Relaxed point defects in Ba3Si4C6 (P6/mmm)

Each is one defect in a periodic cell, named by the atoms that it adds and removes. Nearby atoms may have rearranged, and its site needn't be the most stable one. Unless it was free, the lattice is the bulk crystal's, which may come from another functional.

O in place of one C atom (Ba21C41OSi28), relaxed in r2SCAN:
91
Lattice="-8.5766 -7.4275 0 10.7207 -3.7138 0 0 0 15.1703" pbc="T T T"
C 1.529 -9.985 -0.001
C -3.568 -8.684 0.003
C -2.83 -7.46 0.003
C 2.903 -7.435 0
C 5.765 -7.431 0.048
C -3.527 -6.214 0.006
C -0.681 -6.238 0.009
C 0.749 -6.24 0.012
C 3.614 -6.203 0.006
C 5.045 -6.2 0.024
C -2.821 -4.98 0.017
C -1.399 -5.005 0.022
C 1.458 -4.999 0.023
C 5.755 -4.962 0.007
C 7.189 -4.976 0.001
C -0.69 -3.77 0.02
C 0.732 -3.772 0.014
C -3.536 -3.739 0.04
C 5.027 -3.731 0.004
C -2.822 -2.506 0.048
C -1.402 -2.534 0.018
C 3.541 -1.239 0.035
C 3.634 -8.662 0.065
C -4.951 -6.186 0.071
C -5.665 -4.949 0.089
C 2.946 -9.88 0.157
C -5.66 -7.392 0.164
O -6.977 -7.241 0.655
Ba -0.009 -7.437 2.74
Ba 2.135 -3.679 2.725
Ba 6.407 -3.704 2.743
Ba -4.298 -7.407 2.778
Ba 4.259 -7.419 2.766
Ba 10.642 -3.752 2.751
Ba -2.175 -3.73 2.772
Si -2.155 -8.655 4.949
Si 2.111 -8.679 4.938
Si -0.01 -4.95 4.929
Si 4.253 -4.916 4.936
Si 2.106 -1.219 4.944
Si -4.319 -4.94 4.985
Si 8.52 -4.944 4.962
Si 2.119 -6.176 5.249
Si 6.385 -6.167 5.248
Si -0.04 -2.467 5.232
Si -0.036 -9.9 5.251
Si -6.465 -6.185 5.258
Si -2.15 -6.182 5.255
Si 4.266 -2.449 5.254
Ba 2.109 -11.104 7.572
Ba -4.312 -7.399 7.586
Ba -0.025 -7.395 7.582
Ba 4.261 -7.395 7.586
Ba -2.175 -3.693 7.584
Ba 2.114 -3.681 7.572
Ba 6.395 -3.696 7.589
Si -0.06 -9.839 9.91
Si -2.176 -6.167 9.948
Si -6.435 -6.125 9.934
Si 2.118 -6.123 9.945
Si 4.254 -2.451 9.94
Si -0.032 -2.429 9.889
Si 6.418 -6.177 9.954
Si 2.124 -1.188 10.127
Si -2.201 -8.634 10.242
Si 2.13 -8.569 10.178
Si -0.031 -4.902 10.203
Si 4.268 -4.926 10.207
Si 8.546 -4.91 10.203
Si -4.295 -4.934 10.258
Ba 2.123 -11.041 12.345
Ba -0.019 -7.386 12.417
Ba 4.286 -7.394 12.441
Ba 6.415 -3.691 12.425
Ba 2.103 -3.621 12.402
Ba -4.375 -7.434 12.45
Ba -2.132 -3.652 12.452
C 0.682 -1.423 14.488
C -0.671 -1.333 14.914
C 1.413 -2.533 14.978
C -0.659 -8.716 15.142
C 0.78 -8.727 15.145
C 9.365 -3.781 15.059
C 7.913 -3.746 15.146
C 2.847 -2.49 15.125
C -1.391 -7.48 15.161
C 1.475 -7.476 15.169
C 2.89 -4.967 15.168
C 3.592 -3.728 15.167
C 5.737 -2.492 15.162
C 7.186 -2.516 15.159
